Relaxed surfaces of SrPd2Ge2 (I4/mmm)

Miller indices refer to the conventional cell with roughly a = 4.4 Å, c = 10.2 Å. A slab's termination, or an adsorbate's site, needn't be the most stable one. Unless it was free, the lattice is the bulk crystal's, which may come from another functional.

A (001) slab (4 Ge, 4 Pd and 2 Sr atoms), relaxed in RPBE with the first 6 atoms held:
10
Lattice="4.5111 0 0 0 4.5111 0 0 0 24.3969" pbc="T T F"
Sr 0 0 6.656
Ge 2.256 2.256 7.723
Pd 2.256 0 9.037
Pd 0 2.256 9.037
Ge 0 0 10.273
Sr 2.256 2.256 11.624
Ge 0 0 13.02
Pd 2.256 0 14.203
Pd 0 2.256 14.203
Ge 2.256 2.256 15.315

A (001) slab with H added as an adsorbate (8 Ge, 1 H, 8 Pd and 4 Sr atoms), relaxed in RPBE with the first 12 atoms held:
21
Lattice="4.5111 4.5111 0 -4.5111 4.5111 0 0 0 24.3969" pbc="T T F"
Ge -2.256 2.256 6.61
Ge 2.256 2.256 6.61
Pd 0 2.256 7.722
Pd -2.256 4.511 7.722
Pd 2.256 4.511 7.722
Pd 0 6.767 7.722
Ge 0 0 8.921
Ge 0 4.511 8.921
Sr -2.256 2.256 10.273
Sr 2.256 2.256 10.273
Ge 0 0 11.624
Ge 0 4.511 11.624
Pd 0 2.256 12.822
Pd 0 6.767 12.842
Pd -2.256 4.511 12.869
Pd 2.256 4.511 12.869
Ge -2.203 6.767 14.093
Ge 2.203 6.767 14.093
Sr 0 0.236 15.321
Sr 0 4.275 15.321
H 0 2.256 16.713

A (001) slab with H added as an adsorbate (8 Ge, 1 H, 8 Pd and 4 Sr atoms), relaxed in RPBE with the first 12 atoms held:
21
Lattice="4.5111 4.5111 0 -4.5111 4.5111 0 0 0 24.3969" pbc="T T F"
Ge -2.256 2.256 6.61
Ge 2.256 2.256 6.61
Pd 0 2.256 7.722
Pd -2.256 4.511 7.722
Pd 2.256 4.511 7.722
Pd 0 6.767 7.722
Ge 0 0 8.921
Ge 0 4.511 8.921
Sr -2.256 2.256 10.273
Sr 2.256 2.256 10.273
Ge 0 0 11.624
Ge 0 4.511 11.624
Pd -0.043 2.256 12.898
Pd -2.256 4.469 12.898
Pd 2.256 4.554 12.898
Pd 0.043 6.767 12.898
Ge 2.256 2.256 14.052
Ge -2.256 2.256 14.281
Sr 0 0 15.269
Sr 0 4.511 15.269
H 2.256 2.256 15.851

A (001) slab with CO added as an adsorbate (1 C, 8 Ge, 1 O, 8 Pd and 4 Sr atoms), relaxed in RPBE with the first 12 atoms held:
22
Lattice="4.5111 4.5111 0 -4.5111 4.5111 0 0 0 24.3969" pbc="T T F"
Ge -2.256 2.256 6.61
Ge 2.256 2.256 6.61
Pd 0 2.256 7.722
Pd -2.256 4.511 7.722
Pd 2.256 4.511 7.722
Pd 0 6.767 7.722
Ge 0 0 8.921
Ge 0 4.511 8.921
Sr -2.256 2.256 10.273
Sr 2.256 2.256 10.273
Ge 0 0 11.624
Ge 0 4.511 11.624
Pd -0.127 2.255 12.822
Pd -2.256 4.458 12.849
Pd 2.255 4.564 12.85
Pd -0.004 6.768 12.904
Ge 2.225 2.255 13.988
Ge 2.191 6.767 14.196
Sr -0.009 0.098 15.373
Sr -0.01 4.417 15.373
C 2.076 2.256 16.032
O 0.982 2.255 16.699

A (001) slab with CO added as an adsorbate (1 C, 8 Ge, 1 O, 8 Pd and 4 Sr atoms), relaxed in RPBE with the first 12 atoms held:
22
Lattice="4.5111 4.5111 0 -4.5111 4.5111 0 0 0 24.3969" pbc="T T F"
Ge -2.256 2.256 6.61
Ge 2.256 2.256 6.61
Pd 0 2.256 7.722
Pd -2.256 4.511 7.722
Pd 2.256 4.511 7.722
Pd 0 6.767 7.722
Ge 0 0 8.921
Ge 0 4.511 8.921
Sr -2.256 2.256 10.273
Sr 2.256 2.256 10.273
Ge 0 0 11.624
Ge 0 4.511 11.624
Pd -0.07 2.255 12.874
Pd -2.256 4.442 12.874
Pd 2.254 4.574 12.852
Pd 0.063 6.765 12.852
Ge 2.269 2.269 13.932
Ge 2.237 6.748 14.25
Sr 0.009 4.52 15.285
Sr 4.422 4.422 15.416
C 2.401 2.401 16.103
O 1.658 1.658 16.781

A (001) slab with CO added as an adsorbate (1 C, 8 Ge, 1 O, 8 Pd and 4 Sr atoms), relaxed in RPBE with the first 12 atoms held:
22
Lattice="4.5111 4.5111 0 -4.5111 4.5111 0 0 0 24.3969" pbc="T T F"
Ge -2.256 2.256 6.61
Ge 2.256 2.256 6.61
Pd 0 2.256 7.722
Pd -2.256 4.511 7.722
Pd 2.256 4.511 7.722
Pd 0 6.767 7.722
Ge 0 0 8.921
Ge 0 4.511 8.921
Sr -2.256 2.256 10.273
Sr 2.256 2.256 10.273
Ge 0 0 11.624
Ge 0 4.511 11.624
Pd -0.07 2.256 12.871
Pd -2.256 4.441 12.871
Pd 2.256 4.581 12.871
Pd 0.07 6.767 12.871
Ge 2.256 2.256 14.115
Ge -2.256 2.256 14.238
Sr 0 0 15.281
Sr 0 4.511 15.281
C 2.256 2.256 16.038
O 2.256 2.256 17.271
